Relaxed structures from a DFT study of interstitial H in amorphous In-Ga-Zn oxide (In:Ga:Zn = 3:2:1)

They can include metastable forms and reference structures, such as a clean host or a free molecule. Learned potentials proposed many of the starting structures, and made any amorphous part.

A periodic cell (Ga24In36O102Zn12), relaxed in r2SCAN:
174
Lattice="13.0751 0 0 0 13.0751 0 0 0 13.0751" pbc="T T T"
O 9.755 2.896 0.042
O 6.548 3.007 0.08
In 7.816 7.399 0.17
O 11.702 0.462 0.376
In 8.061 1.63 0.634
Zn 2.421 2.863 0.638
Zn 12.583 7.351 0.684
O 1.228 1.183 0.764
In 12.452 2.368 0.796
In 9.413 4.77 0.774
O 4.221 6.085 0.772
O 6.044 8.563 0.779
O 0.991 11.595 0.848
O 0.654 4.01 0.989
O 10.647 11.213 1.119
O 7.478 5.509 1.155
O 3.221 9.092 1.213
In 5.652 4.452 1.296
In 6.354 11.75 1.337
O 3.584 12.872 1.425
Ga 4.531 7.753 1.514
In 12.526 10.25 1.491
O 6.447 0.666 1.639
O 11.139 8.47 1.591
Ga 9.54 9.66 1.551
O 3.946 3.094 1.926
Zn 4.687 1.276 2.113
Ga 1.771 12.928 2.085
O 8.538 8.032 2.189
O 7.953 10.76 2.188
O 9.246 1.18 2.313
O 0.355 6.702 2.32
In 10.881 12.971 2.336
O 10.717 5.17 2.413
Ga 3.316 10.274 2.675
In 13.022 4.69 2.824
O 12.264 2.552 2.9
O 5.188 10.646 2.855
In 6.874 9.009 2.989
O 12.841 12.787 3.042
In 10.285 7.189 3.081
O 5.313 7.625 3.265
O 5.507 4.68 3.362
O 0.045 9.811 3.391
O 2.34 11.634 3.416
O 1.825 1.235 3.462
O 1.849 4.301 3.678
O 9.979 9.828 3.661
Ga 3.71 4.153 3.757
In 0.867 7.952 3.82
O 2.83 8.91 3.851
Zn 8.669 11.257 4.05
Ga 0.046 1.372 4.056
O 4.789 0.507 4.16
Zn 10.163 4.464 4.233
Zn 7.223 4.784 4.328
O 10.127 12.65 4.333
In 8.842 1.302 4.378
O 8.939 5.987 4.375
In 0.589 11.397 4.64
Ga 3.1 1.075 4.707
O 7.422 2.826 4.736
O 11.73 7.652 4.673
In 5.657 11.637 4.683
Ga 5.04 6.758 4.898
O 7.232 9.936 4.868
O 7.42 12.697 4.883
O 10.386 2.701 4.963
O 12.125 4.885 4.994
O 3.787 2.791 5.114
O 3.649 5.617 5.089
Ga 10.939 9.283 5.098
In 5.695 1.986 5.521
Zn 1.46 4.109 5.484
O 12.827 0.055 5.635
O 0.33 2.497 5.649
Ga 3.027 9.346 5.603
O 6.507 5.97 5.746
O 1.356 7.421 5.748
Ga 11.749 3.31 6.02
O 11.99 10.531 5.968
O 4.318 10.754 5.991
O 2.499 0.293 6.224
O 4.227 8.034 6.249
O 1.63 10.336 6.212
In 10.934 12.406 6.246
In 12.561 6.492 6.382
In 8.565 6.611 6.428
O 9.692 8.637 6.373
O 8.867 1.112 6.64
O 8.925 4.44 6.644
Ga 8.102 9.7 6.596
Zn 0.869 1.016 6.969
Ga 8.245 2.814 7.023
In 2.85 6.364 6.969
O 9.276 11.241 6.98
O 5.599 0.392 7.055
O 1.103 5.055 7.112
In 7.591 12.602 7.149
O 6.385 2.997 7.343
O 7.261 8.173 7.268
O 10.588 6.369 7.491
O 6.759 10.764 7.49
In 3.664 12.27 7.501
Zn 6.25 5.072 7.579
In 5.266 9.378 7.595
In 0.208 9.978 7.68
O 11.643 3.643 7.802
O 4.424 5.368 8.034
O 12.851 7.899 7.99
O 11.081 13.035 8.269
In 10.726 8.185 8.494
In 9.833 4.668 8.571
O 7.788 5.906 8.597
O 0.618 1.691 8.727
O 3.662 10.537 8.674
O 0.996 11.718 8.726
O 8.954 2.686 8.814
In 0.446 3.838 8.77
In 5.504 1.612 8.858
O 2.575 7.346 8.858
O 11.539 10.121 8.873
Zn 9.918 11.261 8.924
O 3.666 0.598 9.06
Ga 9.753 1.078 9.069
Ga 7.345 7.6 9.248
O 5.528 8.128 9.207
O 8.451 12.786 9.247
O 2.471 3.568 9.333
O 8.925 8.657 9.444
Ga 4.007 4.513 9.598
In 12.709 0.084 9.719
Ga 2.219 10.798 9.814
In 0.754 7.24 9.938
Ga 4.013 7.497 9.987
O 5.218 3.248 10.076
In 2.45 1.764 10.291
O 0.262 5.257 10.266
O 1.026 9.367 10.256
O 10.415 4.701 10.519
O 11.592 7.711 10.516
O 6.17 0.731 10.651
O 10.738 1.06 10.653
O 7.174 10.701 10.775
O 4.21 5.869 10.854
O 10.021 10.774 10.904
Ga 7.412 12.519 10.858
In 12.069 9.8 11.005
Ga 8.611 9.521 11.108
O 1.137 0.462 11.151
O 7.196 7.997 11.242
Zn 10.725 2.941 11.346
Ga 10.953 6.204 11.428
O 3.93 8.669 11.41
O 12.346 11.836 11.475
O 2.613 11.139 11.569
Zn 5.492 2.288 11.759
O 12.595 2.99 11.842
In 5.737 9.515 11.824
O 1.767 7.097 12.005
O 3.663 1.599 12.061
Ga 0.446 4.588 12.132
O 2.338 4.216 12.201
In 10.386 12.469 12.161
Ga 3.098 5.873 12.355
In 2.111 9.193 12.408
In 3.709 12.647 12.443
O 8.38 13.013 12.41
O 9.55 6.4 12.602
O 12.216 5.819 12.697
O 5.381 11.41 12.671
Ga 0.39 12.877 12.704
O 0.003 9.127 12.861
O 8.823 9.284 12.921
